Relaxed surfaces of InAl3Sb4 (I-42m)

Miller indices refer to the conventional cell with roughly a = 6.2 Å, c = 12.3 Å. A slab's termination, or an adsorbate's site, needn't be the most stable one. Unless it was free, the lattice is the bulk crystal's, which may come from another functional.

A (110) slab (9 Al, 3 In and 12 Sb atoms), relaxed in r2SCAN+rVV10 with the first 8 atoms held:
24
Lattice="7.6324 0 0 -2.5092 7.2081 0 0 0 25.4865" pbc="T T F"
Sb 6.321 0.932 11.592
Al 3.816 0 11.684
Al -1.255 3.604 11.684
Sb 1.251 4.536 11.776
In 0 0 13.895
Sb 2.645 0.945 13.895
Al 2.562 3.604 13.895
Sb 5.1 4.399 13.895
Sb 1.38 4.444 6.886
Sb 6.49 0.812 7.059
Al -0.87 3.36 7.788
Al 1.664 6.925 7.788
Al 7.579 0.038 9.386
In 2.503 3.646 9.384
Sb 2.499 0.826 9.505
Sb 5.165 4.577 9.505
Sb 1.207 4.567 15.983
Al 3.764 0.031 16.171
Sb 6.286 0.957 16.194
Al 6.331 3.643 16.171
In 2.931 3.341 17.794
Al -2.135 6.942 17.756
Sb 2.699 0.666 18.549
Sb 5.381 4.441 18.549

A (102) slab (15 Al, 5 In and 20 Sb atoms), relaxed in r2SCAN+rVV10:
40
Lattice="6.2532 0 0 0 17.6414 0 0 0 23.3281" pbc="T T F"
Sb 1.504 6.622 6.879
Sb 1.759 2.315 6.997
Sb 1.674 15.295 6.998
Sb 1.655 10.983 7.095
In 0.347 0.008 7.729
Al 0.36 4.42 7.777
Al 0.346 8.805 7.789
Al 0.355 13.162 7.84
Al 2.954 15.41 9.348
Al 2.962 2.192 9.389
In 2.931 6.606 9.353
Al 2.978 10.994 9.421
Sb 4.476 13.211 9.388
Sb 4.59 4.32 9.474
Sb 4.608 8.875 9.495
Sb 4.46 17.615 9.52
Sb 1.392 2.198 11.582
Sb 1.536 15.507 11.632
Al 6.124 17.626 11.627
Al 6.113 4.388 11.664
Sb 1.392 6.577 11.746
Al 6.124 8.791 11.701
Sb 1.536 10.909 11.696
In 6.15 13.208 11.664
Sb 4.46 8.802 13.808
Sb 4.608 17.542 13.833
Sb 4.59 4.456 13.855
Al 2.962 6.583 13.939
Sb 4.476 13.206 13.94
Al 2.978 15.422 13.907
In 2.931 2.17 13.975
Al 2.954 11.007 13.98
Al 0.355 13.255 15.488
Al 0.346 17.612 15.539
Al 0.36 4.355 15.551
In 0.347 8.768 15.599
Sb 1.655 15.434 16.233
Sb 1.759 6.461 16.332
Sb 1.674 11.122 16.331
Sb 1.504 2.154 16.449

A (211) slab (12 Al, 4 In and 16 Sb atoms), relaxed in r2SCAN+rVV10 with the first 13 atoms held:
32
Lattice="7.6324 0 0 -0.0524 11.6814 0 0 0 24.8725" pbc="T T F"
Sb 6.269 9.947 10.614
Al 3.764 10.845 10.881
Sb 5.155 5.797 11.206
In 2.509 6.672 11.564
Sb 3.76 1.671 11.807
Al 1.255 2.499 12.246
Sb 2.486 9.272 12.627
Al 7.58 10.008 12.928
Sb 1.198 4.937 13.343
Al 6.325 5.835 13.61
Sb 0.084 0.787 13.934
In 5.071 1.662 14.292
Sb 6.269 8.343 14.536
Sb 4.84 6.785 7.165
Sb 4.049 4.006 7.614
Al 2.903 8.253 8.146
Sb 2.994 10.894 8.262
Al 1.702 4.31 8.722
Sb 0.984 6.783 9.107
In 0.48 11.548 9.237
Al 6.082 7.497 9.46
Sb -0.009 2.589 9.834
Al 4.993 3.402 10.092
Al 3.725 9.213 15.035
Sb 5.012 4.25 15.29
Al 2.519 5.089 15.79
Al 1.797 1.189 15.934
Sb 3.974 11.577 16.271
In 0.228 7.27 16.583
Al 7.128 4.672 16.783
Sb 2.939 7.505 16.932
Sb 1.534 3.254 17.548

A (103) slab (18 Al, 6 In and 24 Sb atoms), relaxed in r2SCAN+rVV10 with the first 18 atoms held:
48
Lattice="6.2532 0 0 0 22.5106 0 0 0 24.7089" pbc="T T F"
Al 3.127 9.483 10.626
Al 0 20.738 10.626
Sb 1.498 0.365 11.139
Sb 4.625 11.62 11.139
Al 0 2.552 11.49
Al 3.127 13.808 11.49
Sb 1.629 4.631 11.914
Sb 4.755 15.886 11.914
In 0 6.877 12.354
In 3.127 18.132 12.354
Sb 1.629 9.123 12.795
Sb 4.755 20.379 12.795
Al 0 11.202 13.219
Al 3.127 22.457 13.219
Sb 4.625 2.134 13.57
Sb 1.498 13.389 13.57
Al 3.127 4.272 14.083
Al 0 15.527 14.083
Sb 1.889 5.437 7.432
Sb 4.067 16.226 7.839
Al 1.052 2.969 8.115
Sb 1.936 9.693 8.211
Sb 4.763 21.054 8.29
Al 0.553 7.415 8.586
In 2.925 0.836 8.734
Al 3.495 18.748 8.66
In 0.571 11.902 9.242
Sb 1.883 14.57 9.235
Sb 4.868 2.929 9.25
Al 3.234 5.056 9.712
Al 6.093 16.307 9.673
Sb 4.641 7.317 10.105
Sb 1.323 18.515 10.127
Sb 4.449 6.495 14.581
Sb 1.514 17.693 14.604
Al 2.967 8.703 15.036
Al 0.108 19.954 14.997
Sb 5.009 10.439 15.473
In 3.698 13.108 15.467
Sb 1.741 22.081 15.459
In 6.051 1.663 15.975
Al 0.369 6.261 16.049
Al 3.68 17.595 16.122
Sb 1.637 3.955 16.419
Sb 5.063 15.317 16.498
Al 4.179 22.041 16.594
Sb 0.94 8.784 16.87
Sb 5.016 19.573 17.277
